Relaxed point defects in Al2Sb2Se3Ca4 (C2/m)

Each is one defect in a periodic cell, named by the atoms that it adds and removes. Nearby atoms may have rearranged, and its site needn't be the most stable one. Unless it was free, the lattice is the bulk crystal's, which may come from another functional.

One Se vacancy (Al12Ca24Sb12Se17), relaxed in r2SCAN:
65
Lattice="1.135 6.4024 9.747 -1.135 6.4024 -9.747 -12.0567 0 19.726" pbc="T T T"
Se -4.129 6.402 -4.826
Se -0.846 4.274 -3.056
Se -0.846 8.531 -3.056
Ca -2.83 6.402 -2.068
Sb -2.277 2.153 1.129
Al -0.665 4.275 1.064
Sb -2.259 6.402 1.14
Al -0.665 8.53 1.064
Sb -2.277 10.652 1.129
Ca -4.385 4.283 2.177
Ca -4.385 8.521 2.177
Se -6.326 6.402 3.103
Ca -1.092 2.134 4.033
Ca -1.089 6.402 4.043
Ca -1.092 10.671 4.033
Se -2.999 4.277 4.924
Se -2.999 8.528 4.924
Se -10.17 6.402 5.07
Ca -4.846 2.177 5.815
Ca -4.918 6.402 5.801
Ca -4.846 10.628 5.815
Se 0.271 6.402 6.691
Se -6.867 4.266 6.781
Se -6.867 8.539 6.781
Ca -1.715 4.229 7.679
Ca -1.715 8.576 7.679
Ca -8.811 6.402 7.784
Sb -3.757 6.402 8.728
Sb -3.882 2.037 8.75
Al -5.332 4.259 8.814
Al -5.332 8.546 8.814
Sb -3.882 10.768 8.75
Al -12.51 6.402 8.926
Al 0.437 6.402 10.797
Al -6.709 4.271 10.932
Al -6.709 8.534 10.932
Sb -8.292 2.138 11.038
Sb -8.302 6.402 11.015
Sb -8.292 10.666 11.038
Ca -3.223 6.402 11.949
Ca -10.378 4.265 12.086
Ca -10.378 8.54 12.086
Se -5.177 4.298 12.984
Se -5.177 8.507 12.984
Se -12.34 6.402 13.06
Ca -7.119 2.122 13.9
Ca -7.152 6.402 13.889
Ca -7.119 10.683 13.9
Se -9.002 4.279 14.843
Se -9.002 8.526 14.843
Ca -10.943 2.133 15.722
Ca -10.932 6.402 15.718
Ca -10.943 10.672 15.722
Ca -7.645 4.239 17.604
Ca -7.645 8.566 17.604
Al -4.596 6.402 18.042
Sb -9.77 2.127 18.619
Sb -9.735 6.402 18.61
Sb -9.77 10.677 18.619
Al -11.344 4.273 18.681
Al -11.344 8.532 18.681
Al -5.564 6.402 20.436
Ca -9.238 6.402 21.836
Se -11.191 4.265 22.823
Se -11.191 8.54 22.823
